Relaxed structures from a DFT study of an O vacancy in a stack of monoclinic HfO2(010) between TiN(001) electrodes

They can include metastable forms and reference structures, such as a clean host or a free molecule. Learned potentials proposed many of the starting structures, and made any amorphous part.

A periodic cell (Hf56N60O111Ti60), relaxed in r2SCAN:
287
Lattice="10.59 0 0 3.6134 10.0883 0 0.1023 0.1834 29.9502" pbc="T T T"
Ti 3.292 1.37 0.028
Ti 8.025 4.885 0.028
N 5.956 5.29 0.02
Ti 3.89 5.791 0
N 12.417 6.142 0.025
Ti 6.278 7.394 0.024
Ti 8.648 9.084 0.011
N 6.575 9.463 0.018
N 9.412 0.231 0.066
Ti 7.372 0.646 0.052
N 5.307 1.074 0.066
Ti 9.698 2.346 0.073
Ti 5.704 3.162 0.059
Ti 1.477 4.1 0.067
N 10.708 8.652 0.066
Ti 4.475 9.825 0.069
Ti 12.693 8.237 0.164
N 7.376 0.666 2.139
N 3.265 1.493 2.087
Ti 1.209 1.913 2.094
N 9.744 2.356 2.119
Ti 7.694 2.779 2.125
N 5.637 3.184 2.11
Ti 3.58 3.616 2.069
N 1.522 4.019 2.113
Ti 10.065 4.466 2.113
N 8.005 4.873 2.105
Ti 5.951 5.292 2.112
N 3.894 5.704 2.098
Ti 12.419 6.108 2.141
N 10.369 6.552 2.128
Ti 8.314 6.968 2.114
N 6.269 7.376 2.103
Ti 4.222 7.787 2.091
N 12.735 8.228 2.132
N 8.621 9.063 2.13
Ti 6.583 9.471 2.127
N 4.511 9.899 2.116
Ti 9.426 0.265 2.155
Ti 5.314 1.07 2.155
Ti 10.655 8.644 2.168
N 9.432 0.244 4.237
N 5.321 1.085 4.241
Ti 3.264 1.507 4.213
N 1.213 1.92 4.201
Ti 9.746 2.349 4.221
N 7.689 2.77 4.235
Ti 5.632 3.197 4.201
N 3.58 3.599 4.214
Ti 1.524 4.028 4.215
N 10.058 4.449 4.247
Ti 8.005 4.87 4.246
N 5.948 5.28 4.231
Ti 3.898 5.694 4.24
N 12.428 6.124 4.248
N 8.316 6.965 4.25
Ti 6.26 7.372 4.242
N 4.205 7.799 4.211
Ti 12.735 8.227 4.25
N 6.569 9.483 4.236
Ti 4.511 9.899 4.215
Ti 7.382 0.669 4.263
Ti 10.365 6.548 4.278
N 10.679 8.653 4.269
Ti 8.63 9.053 4.261
Ti 9.447 0.251 6.329
Ti 5.322 1.106 6.326
N 3.266 1.499 6.323
Ti 1.225 1.935 6.29
N 9.745 2.345 6.328
Ti 7.671 2.778 6.341
Ti 3.58 3.586 6.337
N 1.528 4.022 6.338
N 3.891 5.694 6.342
N 6.259 7.37 6.337
Ti 4.21 7.791 6.323
N 12.742 8.232 6.339
N 4.517 9.904 6.317
N 7.383 0.672 6.368
N 5.626 3.185 6.383
Ti 10.059 4.443 6.397
N 7.996 4.861 6.359
Ti 5.94 5.262 6.353
Ti 12.425 6.12 6.371
N 10.375 6.546 6.361
Ti 8.323 6.956 6.399
Ti 10.67 8.653 6.397
N 8.627 9.077 6.355
Ti 6.575 9.48 6.358
Ti 7.392 0.789 8.423
Ti 3.25 1.516 8.393
N 1.223 1.925 8.365
Ti 9.797 2.28 8.383
Ti 1.551 3.976 8.394
Ti 7.926 4.762 8.414
Ti 3.902 5.684 8.405
Ti 10.42 6.53 8.388
Ti 6.188 7.349 8.384
N 4.208 7.799 8.404
Ti 12.823 8.282 8.379
Ti 8.613 9.171 8.375
Ti 4.511 9.922 8.372
N 9.462 0.248 8.482
N 5.326 1.092 8.457
N 7.671 2.772 8.458
N 3.545 3.579 8.468
N 8.346 6.958 8.548
N 6.57 9.456 8.537
Ti 5.57 3.143 8.616
N 10.051 4.433 8.585
N 5.933 5.262 8.563
N 12.438 6.157 8.559
N 10.668 8.68 8.557
O 3.198 1.331 10.445
O 7.715 0.639 10.55
O 9.93 2.252 10.481
O 3.847 5.623 10.504
O 6.379 7.315 10.504
O 4.511 9.886 10.46
O 5.236 3.339 10.624
O 12.101 4.235 10.605
O 7.978 4.92 10.596
O 12.65 8.345 10.567
O 10.443 6.57 10.687
Hf 8.336 6.901 10.694
Hf 10.648 8.949 10.711
O 8.581 8.984 10.716
Hf 10.006 4.154 10.768
Hf 6.42 9.493 10.758
Hf 12.626 6.3 10.865
Hf 9.703 0.333 11.159
Hf 5.718 5.231 11.263
Hf 3.222 3.056 11.368
O 5.268 6.661 12.609
O 1.688 2.678 12.712
O 9.709 4.199 12.804
O 4.13 4.267 12.832
O 10.989 9.001 12.791
O 6.293 9.336 12.825
O 9.329 1.389 12.923
O 4.199 1.709 12.882
O 6.76 4.28 12.893
O 12.579 6.156 12.86
O 8.526 6.818 12.858
O 3.343 9.107 12.861
Hf 4.815 8.061 13.787
Hf 10.735 2.723 13.855
Hf 5.446 3.02 13.871
Hf 9.903 7.826 13.996
Hf 8.242 5.022 14.124
Hf 3.752 0.279 14.253
Hf 2.898 5.175 14.306
Hf 12.703 9.963 14.291
O 5.567 1.186 14.89
O 9.985 6.115 14.927
O 10.757 1.036 14.99
O 4.488 6.265 15.019
O 1.502 3.809 15.23
O 8.594 8.842 15.16
O 6.835 3.762 15.35
O 4.214 3.721 15.395
O 9.437 3.713 15.372
O 11.252 8.743 15.382
O 5.989 8.871 15.351
O 3.328 8.721 15.47
O 7.295 6.252 15.584
O 8.176 1.14 15.714
O 2.821 1.248 15.677
O 12.573 6.206 15.814
Hf 6.466 0.147 16.394
Hf 10.887 5.111 16.435
Hf 5.594 5.194 16.377
Hf 4.732 10.159 16.477
Hf 8.173 2.88 16.842
Hf 7.32 7.916 16.812
Hf 2.882 2.912 16.881
Hf 12.624 7.904 16.918
O 1.158 1.848 17.52
O 6.451 1.828 17.524
O 5.634 6.893 17.516
O 10.866 6.861 17.541
O 8.755 9.295 17.792
O 4.314 4.302 17.888
O 9.599 4.262 17.896
O 3.47 9.323 17.947
O 1.665 4.28 17.962
O 6.952 4.285 17.961
O 6.126 9.32 17.96
O 11.401 9.322 17.999
O 3.819 1.843 18.306
O 9.08 1.825 18.347
O 8.238 6.865 18.308
O 2.964 6.873 18.381
Hf 5.542 2.905 19.003
Hf 10.816 2.888 19.017
Hf 4.7 7.927 19.031
Hf 9.956 7.933 18.995
Hf 8.233 5.124 19.445
Hf 7.4 10.179 19.44
Hf 2.964 5.137 19.462
Hf 12.671 10.198 19.459
O 5.532 1.137 20.098
O 10.81 1.156 20.092
O 4.695 6.189 20.107
O 9.95 6.22 20.131
O 6.83 3.744 20.478
O 1.532 3.76 20.462
O 5.995 8.813 20.459
O 11.193 8.794 20.51
O 9.466 3.743 20.556
O 4.19 3.752 20.574
O 3.313 8.803 20.566
O 2.886 1.155 20.907
O 7.308 6.213 20.887
O 12.64 6.209 20.94
O 8.173 1.154 20.968
Hf 6.414 0.133 21.613
Hf 1.127 0.157 21.591
Hf 5.624 5.147 21.608
Hf 10.897 5.147 21.574
Hf 2.905 2.853 22.047
Hf 7.323 7.932 21.995
Hf 12.624 7.943 22.035
Hf 8.229 2.857 22.112
O 1.159 1.87 22.68
O 5.582 6.898 22.697
O 6.46 1.811 22.826
O 10.945 6.825 22.759
O 9.613 4.347 23.029
O 8.725 9.322 23.038
O 1.753 4.262 23.097
O 4.324 4.289 23.109
O 6.949 4.257 23.104
O 6.127 9.348 23.073
O 11.409 9.306 23.13
O 3.45 9.408 23.056
O 8.26 6.859 23.428
O 9.274 1.834 23.546
O 3.74 1.835 23.604
O 2.959 6.969 23.583
Hf 10.885 3.051 24.212
Hf 9.947 7.901 24.165
Hf 4.711 8.114 24.165
Hf 5.468 2.908 24.274
Hf 3.005 5.218 24.548
Hf 8.177 5.155 24.595
Hf 7.339 10.077 24.631
Hf 12.619 10.109 24.657
O 5.201 1.25 25.524
O 11.863 4.801 25.462
O 4.731 6.559 25.526
O 0.905 1.836 25.635
O 9.375 3.78 25.627
O 6.799 3.919 25.605
O 9.624 6.353 25.58
O 8.56 8.723 25.579
O 11.151 8.88 25.575
O 5.867 9.073 25.614
O 4.139 3.964 25.721
O 3.301 8.865 25.692
O 7.974 1.352 25.766
Hf 10.003 10.151 26.625
Hf 6.03 5.431 26.916
Hf 10.526 4.86 27.048
Hf 7.911 2.861 27.221
Hf 8.493 7.269 27.232
Hf 4.555 8.121 27.232
Hf 1.16 1.822 27.625
O 8.127 5.064 27.731
O 3.185 1.812 27.797
Hf 3.718 3.739 27.776
O 4.117 5.921 27.848
O 6.432 7.36 27.751
O 9.876 2.797 27.884
O 5.835 3.51 27.888
O 1.641 4.031 27.881
O 10.381 6.649 27.93
O 4.498 9.984 27.937
O 8.902 9.154 27.979
O 7.333 1.076 28.059
N 4.278 7.988 29.753
N 1.286 2.059 29.89
N 7.806 2.97 29.898
N 3.687 3.784 29.89
N 10.163 4.648 29.944
Ti 10.496 6.748 29.944
N 8.417 7.151 29.875

A periodic cell (Hf56N60O111Ti60), relaxed in HSE06:
287
Lattice="10.59 0 0 3.6134 10.0883 0 0.1023 0.1834 29.9502" pbc="T T T"
N 10.058 4.471 0.013
Ti 3.903 5.82 0.029
Ti 10.386 6.564 0.013
Ti 8.655 9.077 0.043
N 6.575 9.47 0.047
N 9.411 0.228 0.097
Ti 7.367 0.647 0.072
N 5.299 1.072 0.093
Ti 3.3 1.35 0.058
Ti 9.676 2.346 0.113
Ti 5.72 3.173 0.098
Ti 12.058 4.123 0.108
Ti 8.033 4.891 0.066
N 5.954 5.293 0.06
N 12.413 6.145 0.052
Ti 6.272 7.39 0.069
N 10.708 8.649 0.099
Ti 4.471 9.801 0.1
Ti 12.689 8.235 0.209
N 7.375 0.665 2.147
N 3.266 1.492 2.093
Ti 1.216 1.918 2.115
N 9.745 2.357 2.133
Ti 7.691 2.783 2.135
N 5.635 3.186 2.12
Ti 3.575 3.626 2.083
N 1.522 4.016 2.129
Ti 10.072 4.469 2.119
N 8.004 4.873 2.123
Ti 5.953 5.292 2.138
N 3.895 5.702 2.112
N 10.37 6.551 2.14
Ti 8.312 6.97 2.137
N 6.272 7.372 2.127
Ti 4.23 7.784 2.088
N 8.618 9.063 2.144
N 4.508 9.902 2.129
Ti 9.419 0.271 2.177
Ti 5.31 1.066 2.18
Ti 12.414 6.097 2.16
N 12.732 8.23 2.153
Ti 10.64 8.638 2.188
Ti 6.594 9.463 2.154
N 9.431 0.242 4.233
N 5.322 1.083 4.24
Ti 3.256 1.512 4.217
N 1.212 1.918 4.2
Ti 9.746 2.345 4.211
N 7.692 2.767 4.238
Ti 5.641 3.21 4.186
N 3.582 3.596 4.21
Ti 1.517 4.035 4.197
N 10.059 4.446 4.249
N 5.948 5.278 4.229
N 12.429 6.123 4.248
N 4.204 7.797 4.218
N 6.568 9.484 4.235
Ti 4.491 9.887 4.222
Ti 7.403 0.675 4.281
Ti 8.01 4.863 4.26
Ti 3.899 5.697 4.258
Ti 10.367 6.539 4.304
N 8.316 6.963 4.252
Ti 6.249 7.359 4.252
Ti 12.739 8.228 4.255
N 10.679 8.654 4.267
Ti 8.638 9.039 4.259
Ti 9.447 0.248 6.307
Ti 5.318 1.104 6.294
N 3.266 1.496 6.312
Ti 1.238 1.944 6.26
N 9.748 2.341 6.314
Ti 7.667 2.777 6.331
Ti 3.58 3.586 6.315
N 1.532 4.015 6.323
N 7.997 4.857 6.346
Ti 5.943 5.259 6.334
N 3.89 5.692 6.329
N 10.374 6.544 6.342
N 6.26 7.364 6.325
Ti 4.215 7.778 6.318
N 12.743 8.229 6.326
N 8.629 9.075 6.338
Ti 6.594 9.47 6.341
N 4.522 9.901 6.305
N 7.385 0.665 6.356
N 5.626 3.183 6.37
Ti 10.068 4.447 6.398
Ti 12.415 6.109 6.356
Ti 8.329 6.952 6.386
Ti 10.651 8.643 6.387
N 1.228 1.927 8.336
Ti 10.426 6.518 8.348
Ti 6.172 7.349 8.35
Ti 12.851 8.297 8.344
Ti 8.609 9.184 8.344
Ti 4.511 9.926 8.338
Ti 7.398 0.802 8.382
N 5.33 1.08 8.428
Ti 3.254 1.525 8.364
Ti 9.813 2.256 8.353
N 7.673 2.765 8.44
N 3.54 3.576 8.442
Ti 1.558 3.949 8.367
Ti 7.908 4.733 8.378
Ti 3.913 5.662 8.369
N 4.208 7.795 8.389
N 9.463 0.242 8.456
N 5.935 5.259 8.534
N 12.437 6.152 8.533
N 8.354 6.952 8.522
N 10.667 8.671 8.527
N 6.575 9.45 8.513
Ti 5.556 3.141 8.593
N 10.053 4.423 8.564
O 3.196 1.326 10.415
O 9.931 2.241 10.446
O 4.513 9.883 10.425
O 7.726 0.626 10.516
O 3.852 5.629 10.468
O 6.383 7.308 10.475
O 12.649 8.339 10.537
O 5.223 3.344 10.593
O 12.106 4.222 10.573
O 7.98 4.914 10.569
Hf 8.339 6.89 10.648
Hf 10.006 4.142 10.737
O 10.443 6.564 10.653
Hf 10.65 8.942 10.671
O 8.58 8.971 10.676
Hf 6.421 9.485 10.729
Hf 12.629 6.29 10.826
Hf 9.707 0.326 11.134
Hf 5.709 5.231 11.247
Hf 3.223 3.037 11.366
O 5.268 6.664 12.591
O 1.686 2.687 12.707
O 9.702 4.189 12.783
O 4.131 4.264 12.818
O 12.585 6.133 12.823
O 8.538 6.813 12.837
O 10.966 8.985 12.756
O 6.297 9.34 12.807
O 9.351 1.381 12.902
O 4.201 1.712 12.873
O 6.754 4.276 12.882
O 3.342 9.101 12.855
Hf 10.732 2.73 13.845
Hf 4.822 8.061 13.773
Hf 5.441 3.026 13.869
Hf 9.9 7.828 13.98
Hf 8.243 5.03 14.102
Hf 3.744 0.283 14.246
Hf 2.894 5.18 14.288
Hf 12.718 9.975 14.286
O 5.548 1.195 14.893
O 9.971 6.121 14.923
O 10.746 1.049 14.994
O 4.481 6.272 15.005
O 8.593 8.85 15.145
O 1.497 3.819 15.226
O 6.826 3.774 15.344
O 5.99 8.883 15.341
O 4.205 3.737 15.388
O 9.429 3.723 15.36
O 11.254 8.757 15.364
O 3.331 8.736 15.469
O 7.284 6.258 15.575
O 8.162 1.152 15.697
O 2.809 1.254 15.67
O 12.561 6.215 15.793
Hf 6.467 0.154 16.386
Hf 10.884 5.119 16.426
Hf 5.59 5.203 16.371
Hf 4.734 10.166 16.476
Hf 8.168 2.885 16.834
Hf 7.319 7.916 16.806
Hf 2.879 2.913 16.878
Hf 12.624 7.904 16.91
O 1.166 1.849 17.528
O 6.46 1.828 17.528
O 5.639 6.896 17.515
O 10.874 6.863 17.541
O 8.757 9.29 17.785
O 4.314 4.297 17.888
O 9.598 4.259 17.891
O 3.471 9.321 17.948
O 1.664 4.278 17.96
O 6.951 4.282 17.96
O 6.127 9.316 17.959
O 11.404 9.318 17.992
O 3.826 1.843 18.302
O 9.087 1.827 18.337
O 8.244 6.867 18.302
O 2.972 6.872 18.37
Hf 5.54 2.905 19.004
Hf 10.811 2.891 19.019
Hf 4.696 7.926 19.034
Hf 9.954 7.934 18.993
Hf 8.232 5.131 19.444
Hf 7.397 10.186 19.441
Hf 2.962 5.142 19.464
Hf 12.67 10.204 19.457
O 5.522 1.14 20.106
O 10.797 1.164 20.103
O 4.683 6.193 20.118
O 9.939 6.226 20.137
O 1.526 3.77 20.469
O 6.825 3.753 20.483
O 5.989 8.822 20.464
O 11.191 8.807 20.509
O 4.185 3.76 20.58
O 9.46 3.754 20.557
O 3.307 8.811 20.565
O 2.875 1.159 20.907
O 7.296 6.216 20.886
O 12.627 6.213 20.937
O 8.165 1.159 20.971
Hf 6.415 0.138 21.62
Hf 1.124 0.161 21.596
Hf 5.623 5.147 21.616
Hf 10.892 5.152 21.582
Hf 7.318 7.927 22.002
Hf 12.621 7.942 22.038
Hf 2.9 2.853 22.057
Hf 8.229 2.856 22.124
O 1.167 1.866 22.699
O 5.59 6.895 22.71
O 6.47 1.811 22.84
O 10.949 6.827 22.769
O 9.616 4.335 23.035
O 8.725 9.316 23.048
O 1.753 4.257 23.116
O 4.325 4.281 23.122
O 6.949 4.254 23.119
O 6.124 9.342 23.081
O 11.405 9.301 23.134
O 3.447 9.398 23.057
O 8.267 6.857 23.435
O 3.75 1.832 23.61
O 9.278 1.833 23.567
O 2.966 6.963 23.583
Hf 10.887 3.051 24.234
Hf 9.943 7.901 24.177
Hf 4.705 8.114 24.172
Hf 5.468 2.906 24.292
Hf 3.008 5.219 24.563
Hf 8.176 5.16 24.615
Hf 7.345 10.075 24.633
Hf 12.608 10.11 24.668
O 5.198 1.245 25.537
O 11.875 4.82 25.488
O 9.383 3.791 25.647
O 6.807 3.909 25.626
O 9.619 6.358 25.599
O 4.712 6.579 25.553
O 8.565 8.731 25.595
O 11.144 8.888 25.582
O 5.869 9.073 25.621
O 0.936 1.885 25.68
O 4.15 3.981 25.745
O 3.307 8.884 25.694
O 7.977 1.342 25.802
Hf 10 10.151 26.648
Hf 6.029 5.429 26.927
Hf 10.53 4.861 27.069
Hf 8.488 7.266 27.25
Hf 4.576 8.137 27.234
Hf 7.911 2.865 27.253
Hf 1.161 1.833 27.677
Hf 3.715 3.753 27.82
O 8.12 5.064 27.756
O 6.432 7.358 27.771
O 3.186 1.826 27.855
O 9.875 2.806 27.914
O 5.833 3.524 27.919
O 1.639 4.037 27.915
O 4.131 5.924 27.881
O 10.371 6.646 27.959
O 8.909 9.144 28.006
O 4.504 9.987 27.966
O 7.32 1.081 28.088
N 4.274 7.992 29.783
N 1.284 2.058 29.924
N 7.805 2.971 29.918
N 3.685 3.79 29.921
N 8.419 7.149 29.912
